Rb2Li2HfSe4 (C222)

Rb2Li2HfSe4 was derived from Cs2Li2HfSe4 (C222; itself a constructed crystal) by replacing Cs by Rb.

Method
We optimised the atoms and lattice with plane-wave r2SCAN in our DFT code, keeping the symmetry. We then ran G0W0@PBE (ABINIT) and the hybrid B3LYP+SOC (our DFT code) on the result. For comparison we relaxed it with PBEsol (our DFT code).

Computing times, on virtual CPUs of a shared AMD EPYC server
Method | k-points | One run
r2SCAN (our DFT code) | 5×5×4 | 78 s on 1 CPU
PBEsol (our DFT code) | 5×5×4 | 60 s on 1 CPU
HSE06 (our DFT code) | 3×3×2 | 54 s on 1 CPU
B3LYP+SOC (our DFT code) | 3×3×2 | 2.8 min on 4 CPUs
G0W0@PBE (ABINIT) | 2×2×2 | not given
evGW0@r2SCAN (VASP) | 2×2×2 | not given
G0W0+BSE (VASP) | 4×4×4 | not given
One run is the wall time to compute the 9-atom cell from scratch, at fixed geometry with those k-points, plus any analysis of its bands, orbitals and charges, which differs between methods. The time of a method with +BSE in its name includes its semilocal bands and screening, but not the run whose gap it borrows.

The G0W0@PBE gap is rough, as its k-mesh is coarse. B3LYP is a global hybrid with parameters that were fitted to molecules.

Structure
The crystal is orthorhombic, C222 (No. 21), with a = 6.266 Å, b = 13.824 Å, c = 6.242 Å. Its sites are Li 2a (0, 0, 0), 2c (0, 1/2, 1/2); Se 8l (0.233, 0.6014, 0.234); Rb 4k (1/4, 1/4, 0.263); Hf 2b (0, 1/2, 0).

Properties
Property | Method and value
Band gap (eV) | r2SCAN gives 3.07, G0W0@PBE gives 4.02, PBEsol gives 2.54, B3LYP+SOC gives 3.93
Formation energy (eV/atom) | r2SCAN gives −1.517, PBEsol gives −1.284
Volume per atom (Å³) | r2SCAN gives 30.03, PBEsol gives 28.89
Mean static permittivity | r2SCAN gives 8.7, PBEsol gives 9.4
Bulk modulus (GPa) | PBEsol gives 17
Harmonic-mean hole mass (m_e) | r2SCAN gives 0.99, PBEsol gives 0.90
Long-wavelength refractive index | r2SCAN gives 1.92, PBEsol gives 2.03
Shear modulus (GPa) | PBEsol gives 10
Debye temperature from elasticity (K) | PBEsol gives 163

In r2SCAN the valence edge is mainly Se p; the conduction edge is mainly Hf d and Rb s. The self-consistent evGW0@r2SCAN in the program VASP gives a band gap of 4.56 eV. Excitons were added by the Bethe-Salpeter equation (G0W0+BSE, in VASP), on r2SCAN bands moved rigidly to the gap of G0W0@PBE. In tests, such excitons' binding energies lay 10 to 90% above those of published calculations. The ions are held still. In a polar crystal their screening weakens the real binding, at times severalfold if it is well under 1 eV. The equation's k-mesh and limited bands can put its refractive index 5% off, or 10% near the absorption edge. Too narrow a borrowed gap puts the excitons too low by as much, and an index too high. In G0W0+BSE, the lowest direct exciton's binding energy is 0.87 eV and the mean refractive index at 589 nm is 2.15. The binding energy counts from the smallest direct gap, and that exciton is dark or weak.

Stability
At 0 K, r2SCAN finds no imaginary vibration at the zone centre.